Relaxed structures: P63/mmc Zr3Al3C5(0001) on P63/mmc Mg(0001)

12 cells of Zr3Al3C5(0001) on 13 of Mg(0001), with [01-10] along [7-5-20]; the film is strained by −2.2% and −2.2% in the plane and +1.4% along its normal. The learned potential PET-MAD placed the film on the substrate, for up to three pairs of terminations. DFT then relaxed up to 6 Å on each side of the interface, with the rest of the substrate held and the rest of the film rigid, and the same atoms of each slab alone.

The interface (36 Al, 60 C, 65 Mg and 36 Zr atoms), relaxed in r2SCAN+rVV10:
197
Lattice="-3.1418 10.8834 0 -7.8544 -8.1625 0 0 0 38.4" pbc="T T F"
Mg -7.854 -4.534 6.611
Mg -4.713 -4.534 6.611
Mg -9.425 -1.814 6.611
Mg -6.283 -1.814 6.611
Mg -3.142 -1.814 6.611
Mg -7.854 0.907 6.611
Mg -4.713 0.907 6.611
Mg -1.571 0.907 6.611
Mg -9.425 3.628 6.611
Mg -6.283 3.628 6.611
Mg -3.142 3.628 6.611
Mg -4.713 6.349 6.611
Mg -3.142 9.07 6.611
Mg -7.853 -6.35 9.228
Mg -6.282 -3.629 9.228
Mg -7.853 -0.908 9.228
Mg -4.711 -0.908 9.228
Mg -1.57 -0.908 9.228
Mg -9.424 1.813 9.228
Mg -6.282 1.813 9.228
Mg -3.14 1.813 9.228
Mg -7.853 4.534 9.228
Mg -4.711 4.534 9.228
Mg -1.57 4.534 9.228
Mg -6.282 7.254 9.228
Mg -3.14 7.254 9.228
Mg -7.854 -4.535 11.825
Mg -4.713 -4.535 11.825
Mg -9.425 -1.814 11.825
Mg -6.284 -1.814 11.825
Mg -3.142 -1.814 11.825
Mg -7.854 0.907 11.825
Mg -4.713 0.907 11.825
Mg -1.571 0.907 11.825
Mg -9.425 3.628 11.825
Mg -6.284 3.628 11.825
Mg -3.142 3.628 11.825
Mg -4.713 6.349 11.825
Mg -3.142 9.069 11.825
Mg -7.892 -0.929 14.342
Mg -9.426 1.843 14.339
Mg -6.263 1.806 14.343
Mg -6.298 -3.65 14.424
Mg -4.74 -0.941 14.399
Mg -1.591 -0.885 14.421
Mg -7.822 4.543 14.39
Mg -4.698 4.535 14.426
Mg -6.289 7.25 14.404
Mg -3.173 7.277 14.386
Mg -7.845 -6.333 14.453
Mg -3.14 1.812 14.459
Mg -1.59 4.536 14.455
Mg -7.85 0.886 16.742
Mg -6.457 -1.832 16.932
Mg -6.206 3.468 16.937
Mg -3.051 9.214 16.912
Mg -4.722 -4.509 17.012
Mg -3.105 -1.847 17.024
Mg -9.596 -1.734 16.962
Mg -4.698 0.709 17
Mg -9.27 3.716 16.955
Mg -4.766 6.309 17.01
Mg -7.933 -4.435 17.143
Mg -1.426 0.953 17.166
Mg -3.19 3.534 17.162
Al -7.862 0.966 19.546
Al -6.272 -4.488 19.556
Al -8.601 -2.218 19.552
Al -5.486 -1.293 19.555
Al -2.391 -0.416 19.562
Al -4.741 1.915 19.558
Al -1.58 2.775 19.556
Al -10.247 3.197 19.556
Al -7.102 4.155 19.554
Al -3.936 5.068 19.558
Al -6.295 7.305 19.555
Al -3.147 8.193 19.557
C -8.112 -4.036 20.34
C -1.073 0.954 20.333
C -3.41 3.247 20.336
C -4.977 -3.117 20.367
C -7.325 -0.849 20.374
C -4.203 0.075 20.357
C -9.7 1.407 20.373
C -6.561 2.338 20.371
C -8.924 4.581 20.364
C -5.771 5.502 20.369
C -2.608 6.399 20.362
C -4.986 8.665 20.362
Zr -7.599 -5.846 21.862
Zr -6.807 -2.667 21.868
Zr -3.678 -1.761 21.876
Zr -9.165 -0.398 21.861
Zr -6.033 0.513 21.863
Zr -2.895 1.419 21.864
Zr -8.388 2.773 21.864
Zr -5.248 3.695 21.869
Zr -2.096 4.596 21.861
Zr -7.599 5.949 21.876
Zr -4.458 6.861 21.873
Zr -3.678 10.024 21.869
C -6.291 -4.483 23.179
C -8.645 -2.213 23.179
C -5.505 -1.305 23.181
C -2.367 -0.396 23.177
C -7.861 0.963 23.183
C -4.72 1.873 23.178
C -1.579 2.776 23.173
C -10.221 3.229 23.179
C -7.075 4.138 23.183
C -3.931 5.047 23.178
C -6.291 7.312 23.182
C -3.149 8.22 23.181
Zr -8.122 -4.027 24.561
Zr -4.982 -3.119 24.568
Zr -7.337 -0.851 24.564
Zr -4.196 0.058 24.564
Zr -1.054 0.963 24.561
Zr -9.693 1.415 24.564
Zr -6.552 2.324 24.564
Zr -3.408 3.232 24.561
Zr -8.909 4.588 24.565
Zr -5.765 5.498 24.567
Zr -2.622 6.404 24.564
Zr -4.98 8.672 24.567
C -7.599 -5.839 25.974
C -6.814 -2.665 25.974
C -3.672 -1.758 25.974
C -9.17 -0.398 25.974
C -6.029 0.509 25.974
C -2.887 1.416 25.974
C -8.385 2.777 25.974
C -5.243 3.684 25.974
C -2.101 4.591 25.974
C -7.599 5.951 25.974
C -4.458 6.858 25.974
C -3.672 10.032 25.974
Zr -6.29 -4.479 27.248
Zr -8.647 -2.211 27.248
Zr -5.505 -1.304 27.248
Zr -2.363 -0.397 27.248
Zr -7.861 0.963 27.248
Zr -4.719 1.87 27.248
Zr -1.578 2.777 27.248
Zr -10.218 3.23 27.248
Zr -7.076 4.137 27.248
Zr -3.934 5.044 27.248
Zr -6.29 7.312 27.248
Zr -3.148 8.219 27.248
C -8.123 -4.024 28.685
C -4.981 -3.117 28.685
C -7.337 -0.85 28.685
C -4.196 0.057 28.685
C -1.054 0.964 28.685
C -9.694 1.418 28.685
C -6.552 2.325 28.685
C -3.41 3.232 28.685
C -8.908 4.592 28.685
C -5.766 5.499 28.685
C -2.625 6.406 28.685
C -4.981 8.673 28.685
Al -7.599 -5.837 29.582
Al -6.814 -2.663 29.582
Al -3.672 -1.756 29.582
Al -9.17 -0.395 29.582
Al -6.028 0.512 29.582
Al -2.886 1.419 29.582
Al -8.384 2.779 29.582
Al -5.243 3.686 29.582
Al -2.101 4.593 29.582
Al -7.599 5.954 29.582
Al -4.457 6.86 29.582
Al -3.672 10.035 29.582
C -7.603 -5.841 31.547
C -6.817 -2.667 31.547
C -3.675 -1.76 31.547
C -9.174 -0.4 31.547
C -6.032 0.507 31.547
C -2.89 1.414 31.547
C -8.388 2.775 31.547
C -5.246 3.682 31.547
C -2.105 4.589 31.547
C -7.603 5.949 31.547
C -4.461 6.856 31.547
C -3.676 10.03 31.547
Al -8.126 -4.027 31.787
Al -4.984 -3.12 31.787
Al -7.341 -0.852 31.787
Al -4.199 0.055 31.787
Al -1.057 0.962 31.787
Al -9.697 1.415 31.787
Al -6.555 2.322 31.787
Al -3.414 3.229 31.787
Al -8.912 4.589 31.787
Al -5.77 5.496 31.787
Al -2.628 6.403 31.787
Al -4.984 8.671 31.787

The strained slab of P63/mmc Zr3Al3C5(0001) alone (36 Al, 60 C and 36 Zr atoms), relaxed in r2SCAN+rVV10:
132
Lattice="-3.1418 10.8834 0 -7.8544 -8.1625 0 0 0 25.6" pbc="T T F"
Al -6.29 -4.479 6.71
Al -8.646 -2.212 6.71
Al -5.504 -1.305 6.71
Al -2.363 -0.398 6.71
Al -7.861 0.962 6.71
Al -4.719 1.869 6.71
Al -1.577 2.776 6.71
Al -10.217 3.23 6.71
Al -7.075 4.137 6.71
Al -3.933 5.044 6.71
Al -6.29 7.311 6.71
Al -3.148 8.218 6.71
C -8.123 -4.026 7.332
C -4.981 -3.119 7.332
C -7.337 -0.851 7.332
C -4.195 0.056 7.332
C -1.054 0.963 7.332
C -9.694 1.416 7.332
C -6.552 2.323 7.332
C -3.41 3.23 7.332
C -8.908 4.59 7.332
C -5.766 5.497 7.332
C -2.624 6.404 7.332
C -4.981 8.672 7.332
Zr -7.602 -5.839 8.991
Zr -6.817 -2.664 8.991
Zr -3.675 -1.757 8.991
Zr -9.173 -0.397 8.991
Zr -6.032 0.51 8.991
Zr -2.89 1.417 8.991
Zr -8.388 2.777 8.991
Zr -5.246 3.684 8.991
Zr -2.104 4.591 8.991
Zr -7.602 5.952 8.991
Zr -4.461 6.859 8.991
Zr -3.675 10.033 8.991
C -6.292 -4.479 10.25
C -8.649 -2.211 10.25
C -5.507 -1.304 10.25
C -2.365 -0.397 10.25
C -7.863 0.963 10.25
C -4.721 1.87 10.25
C -1.58 2.777 10.25
C -10.22 3.231 10.25
C -7.078 4.138 10.25
C -3.936 5.044 10.25
C -6.292 7.312 10.25
C -3.151 8.219 10.25
Zr -8.123 -4.025 11.654
Zr -4.981 -3.119 11.654
Zr -7.338 -0.851 11.654
Zr -4.196 0.056 11.654
Zr -1.054 0.963 11.654
Zr -9.694 1.416 11.654
Zr -6.552 2.323 11.654
Zr -3.41 3.23 11.654
Zr -8.909 4.591 11.654
Zr -5.767 5.498 11.654
Zr -2.625 6.404 11.654
Zr -4.981 8.672 11.654
C -7.601 -5.839 13.055
C -6.816 -2.665 13.055
C -3.674 -1.758 13.055
C -9.172 -0.397 13.055
C -6.03 0.51 13.055
C -2.889 1.417 13.055
C -8.387 2.777 13.055
C -5.245 3.684 13.055
C -2.103 4.591 13.055
C -7.601 5.951 13.055
C -4.46 6.858 13.055
C -3.674 10.033 13.055
Zr -6.292 -4.478 14.33
Zr -8.648 -2.211 14.33
Zr -5.507 -1.304 14.33
Zr -2.365 -0.397 14.33
Zr -7.863 0.963 14.33
Zr -4.721 1.87 14.33
Zr -1.579 2.777 14.33
Zr -10.219 3.231 14.33
Zr -7.077 4.138 14.33
Zr -3.936 5.045 14.33
Zr -6.292 7.312 14.33
Zr -3.15 8.219 14.33
C -8.125 -4.024 15.767
C -4.983 -3.117 15.767
C -7.339 -0.849 15.767
C -4.197 0.057 15.767
C -1.056 0.964 15.767
C -9.695 1.418 15.767
C -6.554 2.325 15.767
C -3.412 3.232 15.767
C -8.91 4.592 15.767
C -5.768 5.499 15.767
C -2.627 6.406 15.767
C -4.983 8.674 15.767
Al -7.601 -5.837 16.664
Al -6.815 -2.662 16.664
Al -3.674 -1.755 16.664
Al -9.172 -0.395 16.664
Al -6.03 0.512 16.664
Al -2.888 1.419 16.664
Al -8.386 2.779 16.664
Al -5.245 3.686 16.664
Al -2.103 4.593 16.664
Al -7.601 5.954 16.664
Al -4.459 6.861 16.664
Al -3.674 10.035 16.664
C -7.604 -5.841 18.629
C -6.819 -2.667 18.629
C -3.677 -1.76 18.629
C -9.175 -0.399 18.629
C -6.034 0.507 18.629
C -2.892 1.415 18.629
C -8.39 2.775 18.629
C -5.248 3.682 18.629
C -2.106 4.589 18.629
C -7.604 5.949 18.629
C -4.463 6.856 18.629
C -3.677 10.03 18.629
Al -8.128 -4.026 18.868
Al -4.986 -3.12 18.868
Al -7.343 -0.852 18.868
Al -4.201 0.055 18.868
Al -1.059 0.962 18.868
Al -9.699 1.415 18.868
Al -6.557 2.322 18.868
Al -3.415 3.229 18.868
Al -8.914 4.59 18.868
Al -5.772 5.496 18.868
Al -2.63 6.403 18.868
Al -4.986 8.671 18.868

The interface (36 Al, 60 C, 65 Mg and 36 Zr atoms), relaxed in r2SCAN+rVV10:
197
Lattice="-3.1418 10.8834 0 -7.8544 -8.1625 0 0 0 38.4" pbc="T T F"
Mg -7.854 -4.534 6.903
Mg -4.713 -4.534 6.903
Mg -9.425 -1.814 6.903
Mg -6.283 -1.814 6.903
Mg -3.142 -1.814 6.903
Mg -7.854 0.907 6.903
Mg -4.713 0.907 6.903
Mg -1.571 0.907 6.903
Mg -9.425 3.628 6.903
Mg -6.283 3.628 6.903
Mg -3.142 3.628 6.903
Mg -4.713 6.349 6.903
Mg -3.142 9.07 6.903
Mg -7.853 -6.35 9.519
Mg -6.282 -3.629 9.519
Mg -7.853 -0.908 9.519
Mg -4.711 -0.908 9.519
Mg -1.57 -0.908 9.519
Mg -9.424 1.813 9.519
Mg -6.282 1.813 9.519
Mg -3.14 1.813 9.519
Mg -7.853 4.534 9.519
Mg -4.711 4.534 9.519
Mg -1.57 4.534 9.519
Mg -6.282 7.254 9.519
Mg -3.14 7.254 9.519
Mg -7.854 -4.535 12.116
Mg -4.713 -4.535 12.116
Mg -9.425 -1.814 12.116
Mg -6.284 -1.814 12.116
Mg -3.142 -1.814 12.116
Mg -7.854 0.907 12.116
Mg -4.713 0.907 12.116
Mg -1.571 0.907 12.116
Mg -9.425 3.628 12.116
Mg -6.284 3.628 12.116
Mg -3.142 3.628 12.116
Mg -4.713 6.349 12.116
Mg -3.142 9.069 12.116
Mg -6.633 1.923 14.626
Mg -4.659 4.221 14.601
Mg -7.628 4.775 14.613
Mg -7.774 -6.265 14.712
Mg -4.837 -0.86 14.702
Mg -1.593 -0.908 14.693
Mg -3.154 1.641 14.735
Mg -9.611 1.899 14.735
Mg -3.134 7.134 14.704
Mg -6.135 7.342 14.72
Mg -6.198 -3.545 14.763
Mg -7.976 -0.861 14.76
Mg -1.568 4.433 14.77
Mg -4.729 5.576 17.048
Mg -5.362 1.344 17.062
Mg -8.734 3.956 17.055
Mg -7.463 -4.529 17.323
Mg -6.475 -1.483 17.323
Mg -3.304 -0.598 17.305
Mg -0.446 0.438 17.301
Mg -1.748 6.027 17.324
Mg -4.11 8.335 17.302
Mg -4.317 -3.827 17.361
Mg -8.669 0.893 17.366
Mg -2.714 2.934 17.367
Mg -6.278 3.643 18.125
Al -6.794 -6.351 19.538
Al -5.232 0.017 19.536
C -5.755 1.868 19.504
C -8.07 4.064 19.504
C -5.009 4.971 19.506
Al -3.671 6.352 19.534
C -7.326 -4.539 19.607
C -4.206 -3.6 19.608
Al -6.036 -3.168 19.607
Al -2.877 -2.268 19.589
C -6.534 -1.351 19.608
Al -8.366 -0.918 19.615
C -3.399 -0.45 19.595
C -0.263 0.459 19.593
C -8.906 0.883 19.61
Al -2.098 0.915 19.592
C -2.582 2.733 19.61
Al -1.294 4.102 19.612
C -1.835 5.905 19.609
C -4.184 8.174 19.593
Al -2.869 9.534 19.595
Al -7.623 2.219 19.849
Al -4.381 3.176 19.854
Al -6.83 5.505 19.86
Al -7.324 -4.535 21.625
Al -4.211 -3.55 21.641
Al -6.536 -1.35 21.625
Al -3.399 -0.447 21.616
Al -0.26 0.46 21.616
Al -8.945 0.857 21.642
Al -5.734 1.777 21.63
Al -2.539 2.713 21.642
Al -8.161 4.089 21.631
Al -4.94 5.035 21.631
Al -1.835 5.903 21.625
Al -4.186 8.17 21.616
C -7.593 2.259 22.243
C -4.43 3.183 22.241
C -6.813 5.46 22.238
C -6.811 -6.345 22.373
C -6.03 -3.163 22.38
C -2.871 -2.252 22.375
C -8.372 -0.914 22.379
C -5.226 0.001 22.374
C -2.085 0.904 22.377
C -1.293 4.096 22.381
C -3.659 6.364 22.374
C -2.886 9.529 22.373
Zr -5.501 -4.976 23.926
Zr -7.849 -2.715 23.919
Zr -4.709 -1.802 23.93
Zr -1.566 -0.901 23.917
Zr -7.065 0.45 23.927
Zr -3.914 1.359 23.926
Zr -0.775 2.272 23.93
Zr -9.431 2.724 23.926
Zr -6.279 3.634 23.92
Zr -3.127 4.545 23.927
Zr -5.49 6.82 23.926
Zr -2.355 7.712 23.93
C -7.327 -4.528 25.186
C -4.185 -3.621 25.186
C -6.542 -1.354 25.186
C -3.4 -0.447 25.186
C -0.258 0.46 25.186
C -8.898 0.914 25.186
C -5.756 1.82 25.186
C -2.615 2.727 25.186
C -8.113 4.088 25.186
C -4.971 4.995 25.186
C -1.829 5.902 25.186
C -4.185 8.169 25.186
Zr -6.803 -6.342 26.589
Zr -6.018 -3.168 26.589
Zr -2.876 -2.261 26.589
Zr -8.374 -0.901 26.589
Zr -5.232 0.006 26.589
Zr -2.09 0.913 26.589
Zr -7.589 2.274 26.589
Zr -4.447 3.181 26.589
Zr -1.305 4.088 26.589
Zr -6.803 5.448 26.589
Zr -3.661 6.355 26.589
Zr -2.876 9.529 26.589
C -5.492 -4.981 28
C -7.848 -2.713 28
C -4.706 -1.807 28
C -1.565 -0.9 28
C -7.063 0.461 28
C -3.921 1.368 28
C -0.779 2.275 28
C -9.419 2.728 28
C -6.277 3.635 28
C -3.135 4.542 28
C -5.492 6.809 28
C -2.35 7.716 28
Zr -7.327 -4.527 29.24
Zr -4.185 -3.62 29.24
Zr -6.541 -1.353 29.24
Zr -3.399 -0.446 29.24
Zr -0.258 0.461 29.24
Zr -8.897 0.914 29.24
Zr -5.756 1.821 29.24
Zr -2.614 2.728 29.24
Zr -8.112 4.089 29.24
Zr -4.97 4.996 29.24
Zr -1.829 5.903 29.24
Zr -4.185 8.17 29.24
C -6.802 -6.345 31.015
C -6.017 -3.17 31.015
C -2.875 -2.263 31.015
C -8.373 -0.903 31.015
C -5.231 0.004 31.015
C -2.09 0.911 31.015
C -7.588 2.271 31.015
C -4.446 3.178 31.015
C -1.304 4.085 31.015
C -6.802 5.446 31.015
C -3.66 6.353 31.015
C -2.875 9.527 31.015
Al -5.494 -4.984 31.503
Al -7.85 -2.716 31.503
Al -4.708 -1.809 31.503
Al -1.566 -0.902 31.503
Al -7.064 0.458 31.503
Al -3.923 1.365 31.503
Al -0.781 2.272 31.503
Al -9.421 2.725 31.503
Al -6.279 3.632 31.503
Al -3.137 4.539 31.503
Al -5.494 6.807 31.503
Al -2.352 7.714 31.503

The strained slab of P63/mmc Zr3Al3C5(0001) alone (36 Al, 60 C and 36 Zr atoms), relaxed in r2SCAN+rVV10:
132
Lattice="-3.1418 10.8834 0 -7.8544 -8.1625 0 0 0 25.6" pbc="T T F"
Al -6.809 -6.34 6.725
Al -6.024 -3.166 6.725
Al -2.882 -2.259 6.725
Al -8.38 -0.898 6.725
Al -5.239 0.009 6.725
Al -2.097 0.916 6.725
Al -7.595 2.276 6.725
Al -4.453 3.183 6.725
Al -1.311 4.09 6.725
Al -6.809 5.45 6.725
Al -3.668 6.357 6.725
Al -2.882 9.532 6.725
C -7.328 -4.527 6.955
C -4.186 -3.62 6.955
C -6.543 -1.353 6.955
C -3.401 -0.446 6.955
C -0.259 0.461 6.955
C -8.899 0.914 6.955
C -5.757 1.821 6.955
C -2.616 2.728 6.955
C -8.114 4.089 6.955
C -4.972 4.995 6.955
C -1.83 5.902 6.955
C -4.186 8.17 6.955
Al -7.326 -4.528 8.923
Al -4.184 -3.621 8.923
Al -6.54 -1.353 8.923
Al -3.399 -0.447 8.923
Al -0.257 0.46 8.923
Al -8.897 0.914 8.923
Al -5.755 1.821 8.923
Al -2.613 2.728 8.923
Al -8.111 4.088 8.923
Al -4.97 4.995 8.923
Al -1.828 5.902 8.923
Al -4.184 8.169 8.923
C -6.802 -6.342 9.816
C -6.016 -3.168 9.816
C -2.875 -2.261 9.816
C -8.373 -0.9 9.816
C -5.231 0.007 9.816
C -2.089 0.914 9.816
C -7.587 2.274 9.816
C -4.446 3.181 9.816
C -1.304 4.088 9.816
C -6.802 5.449 9.816
C -3.66 6.355 9.816
C -2.875 9.53 9.816
Zr -5.492 -4.982 11.248
Zr -7.848 -2.714 11.248
Zr -4.706 -1.808 11.248
Zr -1.565 -0.901 11.248
Zr -7.063 0.46 11.248
Zr -3.921 1.367 11.248
Zr -0.779 2.274 11.248
Zr -9.419 2.727 11.248
Zr -6.277 3.634 11.248
Zr -3.136 4.541 11.248
Zr -5.492 6.809 11.248
Zr -2.35 7.715 11.248
C -7.326 -4.528 12.578
C -4.184 -3.621 12.578
C -6.54 -1.354 12.578
C -3.398 -0.447 12.578
C -0.257 0.46 12.578
C -8.896 0.913 12.578
C -5.755 1.821 12.578
C -2.613 2.727 12.578
C -8.111 4.088 12.578
C -4.969 4.995 12.578
C -1.827 5.902 12.578
C -4.184 8.169 12.578
Zr -6.802 -6.342 13.98
Zr -6.016 -3.168 13.98
Zr -2.874 -2.261 13.98
Zr -8.372 -0.9 13.98
Zr -5.231 0.006 13.98
Zr -2.089 0.913 13.98
Zr -7.587 2.274 13.98
Zr -4.445 3.181 13.98
Zr -1.303 4.088 13.98
Zr -6.801 5.448 13.98
Zr -3.66 6.355 13.98
Zr -2.874 9.529 13.98
C -5.49 -4.981 15.391
C -7.847 -2.713 15.391
C -4.705 -1.807 15.391
C -1.563 -0.9 15.391
C -7.061 0.461 15.391
C -3.919 1.368 15.391
C -0.778 2.275 15.391
C -9.417 2.728 15.391
C -6.276 3.635 15.391
C -3.134 4.542 15.391
C -5.49 6.809 15.391
C -2.349 7.716 15.391
Zr -7.325 -4.527 16.632
Zr -4.183 -3.62 16.632
Zr -6.54 -1.353 16.632
Zr -3.398 -0.446 16.632
Zr -0.256 0.461 16.632
Zr -8.896 0.914 16.632
Zr -5.754 1.821 16.632
Zr -2.612 2.728 16.632
Zr -8.11 4.089 16.632
Zr -4.969 4.996 16.632
Zr -1.827 5.903 16.632
Zr -4.183 8.17 16.632
C -6.801 -6.345 18.406
C -6.015 -3.17 18.406
C -2.873 -2.263 18.406
C -8.371 -0.903 18.406
C -5.23 0.004 18.406
C -2.088 0.911 18.406
C -7.586 2.271 18.406
C -4.444 3.178 18.406
C -1.303 4.085 18.406
C -6.801 5.446 18.406
C -3.659 6.353 18.406
C -2.873 9.527 18.406
Al -5.492 -4.984 18.894
Al -7.848 -2.716 18.894
Al -4.707 -1.809 18.894
Al -1.565 -0.902 18.894
Al -7.063 0.458 18.894
Al -3.921 1.365 18.894
Al -0.779 2.272 18.894
Al -9.419 2.725 18.894
Al -6.278 3.632 18.894
Al -3.136 4.539 18.894
Al -5.492 6.807 18.894
Al -2.35 7.714 18.894
